Relaxed structures from a DFT study of Cu on Ge's site in GeO2 (P42/mnm)

They can include metastable forms and reference structures, such as a clean host or a free molecule. Learned potentials proposed many of the starting structures, and made any amorphous part.

A periodic cell (CuGe47O96, charge -1, net moment 2 μB), relaxed in r2SCAN:
144
Lattice="0 8.8232 8.6103 8.8232 0 -8.6103 0 8.8232 -8.6103" pbc="T T T"
O 7.465 7.465 -14.345
O 7.969 5.269 -12.916
O 5.268 7.969 -12.916
O 7.968 9.679 -12.91
Ge 6.619 11.027 -12.914
Ge 8.82 4.412 -11.48
O 7.471 7.472 -11.48
Ge 4.412 8.82 -11.48
O 5.763 10.172 -11.479
O 7.474 11.883 -11.479
O 7.966 5.271 -10.044
Ge 6.617 6.618 -10.046
O 5.271 7.966 -10.044
O 3.566 9.678 -10.049
O 7.968 9.679 -10.045
Ge 6.616 11.03 -10.044
O 5.269 12.377 -10.047
O 7.968 14.081 -10.049
O 7.472 3.063 -8.61
Ge 4.411 4.412 -8.61
Ge 8.819 4.405 -8.61
O 5.763 5.764 -8.61
O 3.063 7.472 -8.61
O 7.474 7.474 -8.61
Ge 4.404 8.819 -8.61
O 5.763 10.172 -8.61
O 7.475 11.883 -8.61
Ge 6.637 2.187 -7.171
O 5.269 3.554 -7.175
O 3.553 5.27 -7.175
O 7.966 5.271 -7.175
Ge 2.186 6.637 -7.171
Ge 6.617 6.618 -7.174
O 5.271 7.966 -7.175
O 3.566 9.678 -7.171
O 7.968 9.679 -7.175
Ge 2.201 11.024 -7.182
Ge 6.616 11.03 -7.175
O 5.269 12.377 -7.172
O 7.968 14.081 -7.171
Ge 6.622 15.446 -7.182
O 7.948 0.875 -7.116
O 0.875 7.949 -7.116
Ge 0 8.823 -5.758
O 5.744 1.362 -5.73
O 3.06 3.061 -5.737
O 7.462 3.079 -5.73
Ge 4.411 4.412 -5.744
Ge 8.82 4.412 -5.739
O 1.361 5.745 -5.73
O 5.762 5.763 -5.737
O 3.078 7.462 -5.73
O 7.471 7.472 -5.74
Ge 4.412 8.82 -5.739
O 1.358 10.182 -5.735
O 5.763 10.172 -5.741
O 3.063 11.887 -5.744
O 7.474 11.883 -5.741
Ge 4.411 13.235 -5.739
O 5.759 14.583 -5.744
O 3.554 0.854 -4.304
Ge 2.206 2.207 -4.299
O 0.854 3.555 -4.304
O 5.266 3.557 -4.303
O 3.557 5.266 -4.303
O 7.969 5.269 -4.304
Ge 2.204 6.619 -4.304
Ge 6.616 6.617 -4.299
O 0.855 7.968 -4.3
O 5.268 7.969 -4.304
O 3.554 9.678 -4.305
O 7.968 9.679 -4.309
Ge 2.206 11.03 -4.31
Ge 6.619 11.027 -4.305
O 0.854 12.378 -4.305
O 5.266 12.38 -4.306
O 3.557 14.09 -4.306
Ge 6.616 15.44 -4.31
O 3.063 3.064 -2.865
Ge 4.411 4.412 -2.87
O 1.349 5.763 -2.868
O 5.759 5.76 -2.865
O 3.06 7.474 -2.868
O 7.465 7.465 -2.874
Ge 0 8.823 -2.874
Ge 4.411 8.827 -2.87
O 1.351 10.175 -2.869
O 5.744 10.185 -2.879
O 3.06 11.884 -2.872
O 7.462 11.902 -2.879
Ge 0.003 13.235 -2.87
Ge 4.411 13.235 -2.865
O 1.361 14.568 -2.879
O 5.762 14.586 -2.872
O 3.078 16.285 -2.879
O 7.948 9.698 -1.493
O 0.875 16.772 -1.493
Ge 2.201 2.201 -1.427
O 0.855 3.566 -1.438
O 3.554 5.269 -1.437
Ge 2.206 6.617 -1.434
Ge 6.622 6.622 -1.427
O 0.855 7.968 -1.434
O 5.257 7.968 -1.438
O 3.552 9.681 -1.434
Ge 2.205 11.029 -1.435
Ge 6.637 11.01 -1.438
O 0.857 12.376 -1.434
O 5.269 12.377 -1.434
O 3.553 14.093 -1.434
Ge 2.186 15.46 -1.438
Cu 0 0 0.001
O 1.381 1.381 0.001
O 3.075 3.076 0.001
Ge 4.411 4.412 0.001
O 5.747 5.748 0.001
O 1.348 5.764 0.001
O 7.442 7.442 0.001
O 3.059 7.475 0.001
Ge 0 8.823 0.001
Ge 4.418 8.828 0.001
O 1.349 10.173 0.001
O 5.76 10.175 0.001
O 3.059 11.883 0.001
Ge 0.004 13.242 0.001
O 1.351 14.584 0.001
O 0.855 3.566 1.44
O 3.554 5.269 1.438
Ge 2.206 6.617 1.435
O 0.855 7.968 1.436
O 5.257 7.968 1.44
O 3.552 9.681 1.435
Ge 2.205 11.029 1.437
O 0.857 12.376 1.435
O 1.349 5.763 2.87
O 3.06 7.474 2.87
Ge 0 8.823 2.876
Ge 4.411 8.827 2.871
O 1.351 10.175 2.871
Ge 0.003 13.235 2.871
Ge 2.204 6.619 4.305
O 0.855 7.968 4.301
O 1.358 10.182 5.736
Ge 0 8.823 5.759

A periodic cell (CuGe47O96, charge -2, net moment 1 μB), relaxed in r2SCAN:
144
Lattice="0 8.8232 8.6103 8.8232 0 -8.6103 0 8.8232 -8.6103" pbc="T T T"
O 7.478 7.47 -14.352
Ge 8.812 8.818 -14.35
O 7.962 5.273 -12.916
Ge 6.577 6.657 -12.914
O 5.283 7.951 -12.852
O 7.993 9.682 -12.907
Ge 8.819 4.416 -11.486
O 7.494 7.461 -11.469
Ge 4.401 8.834 -11.519
O 5.778 10.186 -11.479
O 7.479 11.889 -11.483
Ge 6.615 11.027 -10.056
O 7.964 5.271 -10.045
Ge 6.609 6.626 -10.048
O 5.261 7.973 -10.045
O 3.553 9.682 -10.035
O 7.968 9.679 -10.046
O 5.261 12.372 -10.049
O 7.974 14.084 -10.048
O 7.477 3.068 -8.606
Ge 8.82 4.415 -8.612
O 5.753 5.771 -8.613
O 3.061 7.471 -8.611
O 7.464 7.482 -8.613
Ge 4.409 8.825 -8.62
Ge 8.821 8.829 -8.61
O 1.353 10.17 -8.609
O 5.763 10.174 -8.611
O 3.065 11.882 -8.609
O 7.471 11.882 -8.615
Ge 4.42 13.232 -8.611
O 5.791 14.54 -8.633
O 7.518 16.266 -8.633
O 7.991 0.855 -7.184
Ge 6.626 2.214 -7.158
O 5.27 3.582 -7.182
O 3.551 5.275 -7.173
O 7.959 5.276 -7.19
Ge 2.206 6.617 -7.177
Ge 6.619 6.616 -7.177
O 0.865 7.964 -7.173
O 5.265 7.969 -7.176
O 3.556 9.679 -7.174
O 7.959 9.683 -7.173
Ge 2.201 11.033 -7.174
Ge 6.618 11.029 -7.177
O 5.271 12.369 -7.173
O 7.967 14.091 -7.174
Ge 6.591 15.467 -7.191
O 5.85 1.439 -5.739
O 3.058 3.067 -5.737
O 7.524 3.113 -5.739
Ge 4.406 4.401 -5.739
O 1.353 5.765 -5.739
O 5.758 5.766 -5.74
O 3.063 7.475 -5.739
O 7.468 7.477 -5.74
Ge 4.411 8.823 -5.739
O 1.354 10.17 -5.739
O 5.76 10.172 -5.739
O 3.065 11.88 -5.739
O 7.47 11.882 -5.739
Ge 4.417 13.246 -5.74
O 5.764 14.58 -5.742
Ge 2.232 2.179 -4.288
Ge 6.625 2.215 -4.321
O 0.856 3.556 -4.305
O 5.266 3.58 -4.295
O 3.552 5.278 -4.306
O 7.962 5.273 -4.289
Ge 2.205 6.618 -4.302
Ge 6.621 6.613 -4.304
O 0.863 7.963 -4.306
O 5.267 7.968 -4.304
O 3.557 9.677 -4.303
O 7.957 9.683 -4.306
Ge 2.204 11.031 -4.302
Ge 6.617 11.03 -4.302
O 0.864 12.371 -4.288
O 5.271 12.371 -4.306
O 3.553 14.064 -4.297
O 3.507 0.904 -4.198
Ge 4.403 4.415 -2.867
O 1.352 5.765 -2.864
O 5.758 5.765 -2.87
O 3.059 7.473 -2.868
O 7.47 7.477 -2.87
Ge 0.002 8.818 -2.869
Ge 4.413 8.822 -2.859
Ge 8.82 8.832 -2.867
O 1.359 10.165 -2.866
O 5.762 10.175 -2.868
O 3.07 11.876 -2.866
O 7.47 11.883 -2.864
Ge 0.003 13.232 -2.867
Ge 4.417 13.233 -2.869
O 1.346 14.579 -2.873
O 5.773 14.564 -2.859
O 3.048 16.28 -2.869
O 3.031 3.107 -2.846
Ge 2.205 2.206 -1.432
O 0.849 3.563 -1.431
O 3.561 5.275 -1.43
Ge 2.208 6.62 -1.423
Ge 6.618 6.617 -1.437
O 0.855 7.968 -1.432
O 5.27 7.965 -1.443
O 3.561 9.673 -1.434
O 7.96 9.673 -1.43
Ge 2.214 11.021 -1.43
Ge 6.615 11.027 -1.423
O 0.859 12.376 -1.434
O 5.267 12.38 -1.432
O 3.556 14.09 -1.436
Ge 2.208 15.443 -1.445
O 0.863 16.797 -1.439
O 1.344 5.758 0.004
O 3.044 7.46 0
Ge 4.422 8.813 0.04
O 1.328 10.185 -0.009
O 5.774 10.19 0
O 3.049 11.906 -0.01
Ge 0.004 13.231 0.007
Ge 4.406 13.237 0
O 1.353 14.587 -0.005
Ge 0.003 17.638 -0.001
O 5.315 7.919 1.329
O 0.861 3.551 1.421
O 3.556 5.243 1.426
O 0.829 7.965 1.428
O 3.539 9.695 1.373
Ge 2.245 10.989 1.435
O 0.861 12.374 1.438
Ge 2.198 6.608 1.452
Ge 0 4.412 2.871
O 1.299 5.711 2.871
O 2.973 7.385 2.871
Ge 0.01 8.829 2.872
Cu 4.411 8.823 2.871
O 1.344 10.176 2.874
Ge 0 13.235 2.871
Ge 2.196 6.61 4.29
O 0.831 7.968 4.316
O 1.305 10.203 5.764
